Relaxed structures from a DFT study of these cases:
- a top Ga atom (originally bonded to 3 O) carrying 1 HCOO (the surface has 1 H on its O atoms) on bare β-Ga2O3(010)
- the reaction Ga* + HCOOH(g) → Ga(HCOO)* + H* (on O) at a top Ga atom (originally bonded to 3 O) on bare β-Ga2O3(010)

They can include metastable forms and reference structures, such as a clean host or a free molecule. Learned potentials proposed many of the starting structures, and made any amorphous part.

A slab (CGa48H2O74), relaxed in r2SCAN+rVV10 with the first 40 atoms held:
125
Lattice="11.595 0 0 -2.9132 11.8541 0 0 0 27.5" pbc="T T F"
O 1.456 0.069 6.014
O 7.253 0.069 6.014
O 1.499 3.641 6.036
O 7.296 3.641 6.036
O 4.134 3.983 6
O 9.931 3.983 6
O -1.263 7.878 6
O 4.535 7.878 6
O 1.372 8.219 6.035
O 7.17 8.219 6.035
O 1.416 11.791 6.014
O 7.213 11.791 6.014
Ga 1.415 1.8 6.404
Ga 7.213 1.8 6.404
Ga -0.049 4.481 6.366
Ga 5.748 4.481 6.366
Ga 2.92 7.38 6.366
Ga 8.718 7.38 6.366
Ga 1.456 10.06 6.404
Ga 7.253 10.06 6.404
Ga 4.34 0.983 7.488
Ga 10.137 0.983 7.488
Ga 3.006 4.064 7.471
Ga 8.803 4.064 7.471
Ga -0.135 7.796 7.471
Ga 5.663 7.796 7.471
Ga -1.469 10.877 7.488
Ga 4.329 10.877 7.488
O 0.099 5.854 7.574
O 5.896 5.854 7.574
O 2.772 6.006 7.574
O 8.57 6.006 7.574
O 0.068 2.008 7.723
O 5.866 2.008 7.723
O 2.818 2.07 7.684
O 8.616 2.07 7.684
O 0.053 9.79 7.684
O 5.85 9.79 7.684
O 2.803 9.852 7.722
O 8.6 9.852 7.722
O 4.479 7.777 9.049
O 1.491 0.001 9.093
O 4.292 0.007 9.092
O 10.091 0.029 9.121
O 1.554 3.877 9.127
O 7.362 3.874 9.116
O 4.182 4.07 9.056
O 9.986 4.086 9.052
O -1.31 7.79 9.058
O 1.317 7.984 9.125
O 7.103 7.985 9.113
O 4.374 11.832 9.12
Ga 7.131 1.883 9.249
Ga 0.011 4.928 9.194
Ga 5.804 4.904 9.18
Ga 2.862 6.933 9.193
Ga 8.66 6.961 9.171
Ga 1.549 9.96 9.249
Ga 7.332 9.976 9.25
Ga 1.319 1.903 9.252
Ga 2.995 4.008 10.542
Ga 8.789 4.033 10.517
Ga 5.669 7.825 10.522
Ga -0.114 7.856 10.539
Ga 4.32 1.015 10.604
Ga -1.455 10.846 10.604
Ga 10.109 1.014 10.675
O 0.132 1.876 10.74
O 5.933 1.884 10.734
O 2.774 2.064 10.66
O 8.569 2.076 10.674
O 2.814 5.91 10.697
O 5.845 5.911 10.691
O 8.621 5.949 10.685
O 0.051 5.951 10.7
O 0.095 9.801 10.659
O 5.896 9.785 10.666
O 2.734 9.985 10.737
O 8.53 9.973 10.734
Ga 4.354 10.842 10.672
O 10.037 4.067 12.038
O 4.422 7.816 12.032
O 1.489 3.87 12.127
O 4.242 3.946 12.091
O 7.302 3.886 12.114
O -1.367 7.927 12.086
O 1.373 7.989 12.126
O 7.159 7.978 12.098
O 4.235 0.068 12.227
Ga 8.695 6.962 12.227
O -1.372 11.794 12.229
O 10.034 0.03 12.256
Ga 7.107 1.87 12.334
Ga 5.769 4.944 12.279
Ga 0.01 4.99 12.303
Ga 2.868 6.88 12.298
Ga 7.339 9.978 12.335
O 4.428 11.819 12.256
Ga 1.201 1.874 12.367
Ga 1.663 9.99 12.363
Ga 8.755 4.018 13.336
Ga 4.337 1.456 13.418
Ga 2.885 4.11 13.402
Ga -0.012 7.756 13.406
Ga 5.708 7.791 13.354
Ga -1.476 10.404 13.416
Ga 10.106 1.15 13.738
O 8.612 2.25 13.71
O 5.848 9.58 13.697
Ga 4.36 10.682 13.73
O 0.05 2.006 13.768
O 5.932 2.022 13.773
O 2.783 2.283 13.775
O 2.903 5.849 13.791
O 8.487 5.825 13.768
O -0.103 6.019 13.795
O 5.999 6.039 13.769
O 0.079 9.581 13.777
O 8.528 9.822 13.768
O 2.805 9.856 13.769
H 7.456 5.919 13.946
O 9.785 0.28 15.403
O 4.689 11.551 15.397
C 5.78 11.838 15.949
H 5.78 11.829 17.046

A slab (CGa48H2O74), relaxed in r2SCAN+rVV10 with the first 40 atoms held:
125
Lattice="11.595 0 0 -2.9132 11.8541 0 0 0 27.5" pbc="T T F"
O 1.456 0.069 6.014
O 7.253 0.069 6.014
O 1.499 3.641 6.036
O 7.296 3.641 6.036
O 4.134 3.983 6
O 9.931 3.983 6
O -1.263 7.878 6
O 4.535 7.878 6
O 1.372 8.219 6.035
O 7.17 8.219 6.035
O 1.416 11.791 6.014
O 7.213 11.791 6.014
Ga 1.415 1.8 6.404
Ga 7.213 1.8 6.404
Ga -0.049 4.481 6.366
Ga 5.748 4.481 6.366
Ga 2.92 7.38 6.366
Ga 8.718 7.38 6.366
Ga 1.456 10.06 6.404
Ga 7.253 10.06 6.404
Ga 4.34 0.983 7.488
Ga 10.137 0.983 7.488
Ga 3.006 4.064 7.471
Ga 8.803 4.064 7.471
Ga -0.135 7.796 7.471
Ga 5.663 7.796 7.471
Ga -1.469 10.877 7.488
Ga 4.329 10.877 7.488
O 0.099 5.854 7.574
O 5.896 5.854 7.574
O 2.772 6.006 7.574
O 8.57 6.006 7.574
O 0.068 2.008 7.723
O 5.866 2.008 7.723
O 2.818 2.07 7.684
O 8.616 2.07 7.684
O 0.053 9.79 7.684
O 5.85 9.79 7.684
O 2.803 9.852 7.722
O 8.6 9.852 7.722
O -1.316 7.784 9.05
O 1.495 -0.001 9.093
O 4.289 0.009 9.095
O 10.093 0.028 9.12
O 1.556 3.878 9.132
O 7.362 3.873 9.114
O 4.187 4.077 9.051
O 9.984 4.08 9.052
O 4.484 7.781 9.054
O 1.315 7.982 9.128
O 7.105 7.987 9.112
O 4.371 11.834 9.12
Ga 1.322 1.9 9.247
Ga 0.003 4.923 9.19
Ga 5.815 4.91 9.186
Ga 2.866 6.942 9.181
Ga 8.653 6.95 9.184
Ga 1.547 9.96 9.249
Ga 7.127 1.887 9.253
Ga 7.337 9.976 9.251
Ga 3.004 4.009 10.524
Ga 8.789 4.034 10.533
Ga -0.138 7.85 10.529
Ga 5.688 7.83 10.53
Ga 4.326 1.02 10.605
Ga -1.456 10.837 10.601
Ga 10.1 1.013 10.674
O 0.13 1.87 10.728
O 5.93 1.894 10.742
O 2.78 2.07 10.665
O 8.559 2.071 10.67
O 0.064 5.945 10.7
O 2.808 5.916 10.694
O 5.838 5.92 10.692
O 8.627 5.942 10.691
O 0.09 9.79 10.657
O 5.905 9.792 10.668
O 2.738 9.986 10.731
O 8.532 9.968 10.739
Ga 4.361 10.846 10.674
O 10.056 3.994 12.029
O 4.418 7.879 12.026
O 1.488 3.85 12.148
O 7.308 3.903 12.109
O 4.237 4.014 12.084
O -1.369 7.87 12.082
O 1.383 8.012 12.134
O 7.156 7.956 12.108
O 4.231 0.051 12.219
Ga 2.894 6.945 12.226
O -1.361 11.798 12.218
O 10.039 0.037 12.258
Ga 1.179 1.852 12.349
Ga 7.135 1.894 12.341
Ga -0.023 4.954 12.275
Ga 5.808 4.984 12.31
Ga 8.668 6.884 12.307
Ga 7.334 9.969 12.341
O 4.424 11.825 12.258
Ga 1.678 9.995 12.356
Ga 4.371 1.389 13.449
Ga 2.921 4.019 13.362
Ga 8.745 4.095 13.376
Ga -0.048 7.791 13.377
Ga 5.727 7.771 13.379
Ga -1.49 10.438 13.432
Ga 10.094 1.181 13.73
O 8.617 2.289 13.692
O 5.852 9.575 13.693
Ga 4.372 10.679 13.727
O 0.077 1.974 13.784
O 5.94 2.029 13.772
O 2.821 2.238 13.803
O 2.682 5.823 13.777
O 8.742 5.835 13.785
O 0.217 6.037 13.776
O 5.671 6.031 13.787
O 0.061 9.596 13.783
O 8.525 9.832 13.772
O 2.799 9.876 13.78
H 1.644 5.921 13.954
O 9.773 0.31 15.398
O 4.685 11.552 15.395
C 8.685 0.005 15.945
H 8.683 0.007 17.042

A slab (CGa48H2O74), relaxed in r2SCAN+rVV10 with the first 40 atoms held:
125
Lattice="11.595 0 0 -2.9132 11.8541 0 0 0 27.5" pbc="T T F"
O 1.456 0.069 6.014
O 7.253 0.069 6.014
O 1.499 3.641 6.036
O 7.296 3.641 6.036
O 4.134 3.983 6
O 9.931 3.983 6
O -1.263 7.878 6
O 4.535 7.878 6
O 1.372 8.219 6.035
O 7.17 8.219 6.035
O 1.416 11.791 6.014
O 7.213 11.791 6.014
Ga 1.415 1.8 6.404
Ga 7.213 1.8 6.404
Ga -0.049 4.481 6.366
Ga 5.748 4.481 6.366
Ga 2.92 7.38 6.366
Ga 8.718 7.38 6.366
Ga 1.456 10.06 6.404
Ga 7.253 10.06 6.404
Ga 4.34 0.983 7.488
Ga 10.137 0.983 7.488
Ga 3.006 4.064 7.471
Ga 8.803 4.064 7.471
Ga -0.135 7.796 7.471
Ga 5.663 7.796 7.471
Ga -1.469 10.877 7.488
Ga 4.329 10.877 7.488
O 0.099 5.854 7.574
O 5.896 5.854 7.574
O 2.772 6.006 7.574
O 8.57 6.006 7.574
O 0.068 2.008 7.723
O 5.866 2.008 7.723
O 2.818 2.07 7.684
O 8.616 2.07 7.684
O 0.053 9.79 7.684
O 5.85 9.79 7.684
O 2.803 9.852 7.722
O 8.6 9.852 7.722
O 9.987 4.079 9.049
O -1.317 7.79 9.05
O 1.492 -0.001 9.092
O 4.288 0.008 9.094
O 10.095 0.03 9.121
O 1.559 3.877 9.131
O 7.364 3.876 9.116
O 4.189 4.076 9.052
O 4.479 7.776 9.05
O 1.316 7.981 9.129
O 7.101 7.986 9.112
O 4.375 11.834 9.12
Ga 1.322 1.899 9.246
Ga 0.007 4.924 9.191
Ga 5.816 4.91 9.184
Ga 2.861 6.936 9.185
Ga 8.655 6.953 9.183
Ga 7.335 9.978 9.249
Ga 7.13 1.887 9.254
Ga 1.547 9.959 9.252
Ga 3.007 4 10.527
Ga 8.8 4.038 10.531
Ga 5.68 7.833 10.52
Ga -0.142 7.85 10.536
Ga 4.328 1.013 10.608
Ga -1.455 10.835 10.597
Ga 10.103 1.021 10.673
O 0.134 1.876 10.731
O 5.934 1.886 10.741
O 2.775 2.06 10.667
O 8.563 2.077 10.669
O 0.063 5.948 10.695
O 2.818 5.91 10.702
O 5.832 5.919 10.697
O 8.624 5.947 10.69
O 0.09 9.79 10.653
O 5.906 9.794 10.668
O 2.735 9.995 10.737
O 8.531 9.965 10.735
Ga 4.359 10.848 10.676
O 10.053 4.013 12.029
O 4.415 7.887 12.015
O 1.498 3.874 12.144
O 4.247 3.949 12.079
O 7.303 3.899 12.11
O -1.362 7.89 12.094
O 1.387 8.009 12.124
O 7.158 7.95 12.112
O 4.235 0.055 12.228
Ga 2.877 6.947 12.229
O -1.363 11.782 12.219
O 10.043 0.044 12.256
Ga 1.19 1.842 12.348
Ga 7.136 1.894 12.343
Ga 5.797 4.949 12.284
Ga -0.018 4.979 12.294
Ga 8.689 6.89 12.307
Ga 7.348 9.984 12.336
O 4.43 11.831 12.258
Ga 1.676 9.992 12.37
Ga 5.735 7.81 13.346
Ga 4.368 1.41 13.44
Ga 2.891 4.021 13.36
Ga 8.75 4.1 13.374
Ga -0.016 7.748 13.4
Ga -1.47 10.397 13.415
Ga 10.1 1.191 13.727
O 8.619 2.294 13.689
O 5.863 9.597 13.695
Ga 4.374 10.695 13.731
O 0.079 1.989 13.771
O 5.943 2.029 13.779
O 2.807 2.237 13.799
O 3.083 5.827 13.788
O 8.625 5.837 13.782
O 0.179 6.014 13.772
O 5.562 6.045 13.777
O 0.086 9.574 13.774
O 8.532 9.831 13.768
O 2.818 9.863 13.777
H 4.127 5.923 13.944
O 9.779 0.319 15.394
O 4.69 11.564 15.399
C 8.692 0.018 15.945
H 8.693 0.024 17.042

A slab (CGa48H2O74), relaxed in r2SCAN+rVV10 with the first 40 atoms held:
125
Lattice="11.595 0 0 -2.9132 11.8541 0 0 0 27.5" pbc="T T F"
O 1.456 0.069 6.014
O 7.253 0.069 6.014
O 1.499 3.641 6.036
O 7.296 3.641 6.036
O 4.134 3.983 6
O 9.931 3.983 6
O -1.263 7.878 6
O 4.535 7.878 6
O 1.372 8.219 6.035
O 7.17 8.219 6.035
O 1.416 11.791 6.014
O 7.213 11.791 6.014
Ga 1.415 1.8 6.404
Ga 7.213 1.8 6.404
Ga -0.049 4.481 6.366
Ga 5.748 4.481 6.366
Ga 2.92 7.38 6.366
Ga 8.718 7.38 6.366
Ga 1.456 10.06 6.404
Ga 7.253 10.06 6.404
Ga 4.34 0.983 7.488
Ga 10.137 0.983 7.488
Ga 3.006 4.064 7.471
Ga 8.803 4.064 7.471
Ga -0.135 7.796 7.471
Ga 5.663 7.796 7.471
Ga -1.469 10.877 7.488
Ga 4.329 10.877 7.488
O 0.099 5.854 7.574
O 5.896 5.854 7.574
O 2.772 6.006 7.574
O 8.57 6.006 7.574
O 0.068 2.008 7.723
O 5.866 2.008 7.723
O 2.818 2.07 7.684
O 8.616 2.07 7.684
O 0.053 9.79 7.684
O 5.85 9.79 7.684
O 2.803 9.852 7.722
O 8.6 9.852 7.722
O -1.322 7.805 9.05
O 4.473 7.788 9.05
O 1.502 -0.001 9.09
O 10.09 0.026 9.12
O 1.55 3.874 9.131
O 7.362 3.877 9.115
O 4.182 4.071 9.056
O 9.983 4.078 9.05
O 1.311 7.988 9.138
O 7.098 7.988 9.114
O 4.366 11.834 9.113
O 1.378 11.851 9.084
Ga 7.136 1.893 9.246
Ga 0.004 4.923 9.196
Ga 5.807 4.91 9.19
Ga 2.862 6.93 9.194
Ga 8.65 6.953 9.185
Ga 1.554 9.953 9.222
Ga 7.332 9.973 9.248
Ga 1.318 1.904 9.254
Ga 3.001 4.001 10.547
Ga 8.793 4.038 10.536
Ga -0.152 7.841 10.533
Ga 5.664 7.829 10.534
Ga 4.329 1.023 10.581
O 2.779 2.055 10.649
Ga -1.469 10.872 10.613
Ga 10.102 1.003 10.682
O 5.937 1.881 10.73
O 8.558 2.057 10.669
O 2.819 5.908 10.698
O 5.821 5.919 10.7
O 0.051 5.953 10.7
O 8.632 5.953 10.695
O 0.099 9.817 10.684
O 5.9 9.794 10.661
O 2.725 10 10.735
O 8.53 9.988 10.738
Ga 4.359 10.835 10.65
O 0.142 1.83 10.751
O 10.055 3.979 12.016
O 4.396 7.907 12.03
O 1.481 3.856 12.115
O 4.246 3.91 12.1
O 7.302 3.892 12.091
O -1.379 7.946 12.081
O 1.394 8.026 12.136
O 7.163 7.981 12.102
O 4.237 0.088 12.218
Ga 1.509 10.011 12.215
O -1.353 11.787 12.246
O 4.396 11.811 12.241
O 10.005 0.021 12.273
Ga 7.137 1.912 12.323
Ga -0.022 4.964 12.298
Ga 5.778 4.954 12.312
Ga 2.889 6.889 12.284
Ga 8.682 6.9 12.313
Ga 7.358 9.956 12.339
Ga 1.204 1.878 12.382
Ga 4.343 1.549 13.352
Ga 2.87 4.142 13.393
Ga 8.746 4.111 13.36
Ga -0.028 7.726 13.373
Ga 5.723 7.737 13.353
Ga -1.477 10.401 13.433
Ga 10.093 1.199 13.719
O 8.614 2.295 13.685
O 5.84 9.551 13.715
O 2.788 9.963 13.736
Ga 4.481 10.748 13.708
O 0.083 1.948 13.81
O 5.966 1.958 13.777
O 2.779 2.307 13.779
O 8.685 5.842 13.776
O 2.855 5.875 13.78
O 0.013 6.005 13.782
O 5.775 6.013 13.778
O 0.111 9.587 13.775
O 8.525 9.843 13.796
H 2.299 9.948 14.566
O 9.682 0.318 15.393
O 4.608 11.522 15.422
C 8.605 0.046 15.959
H 8.579 0.128 17.052
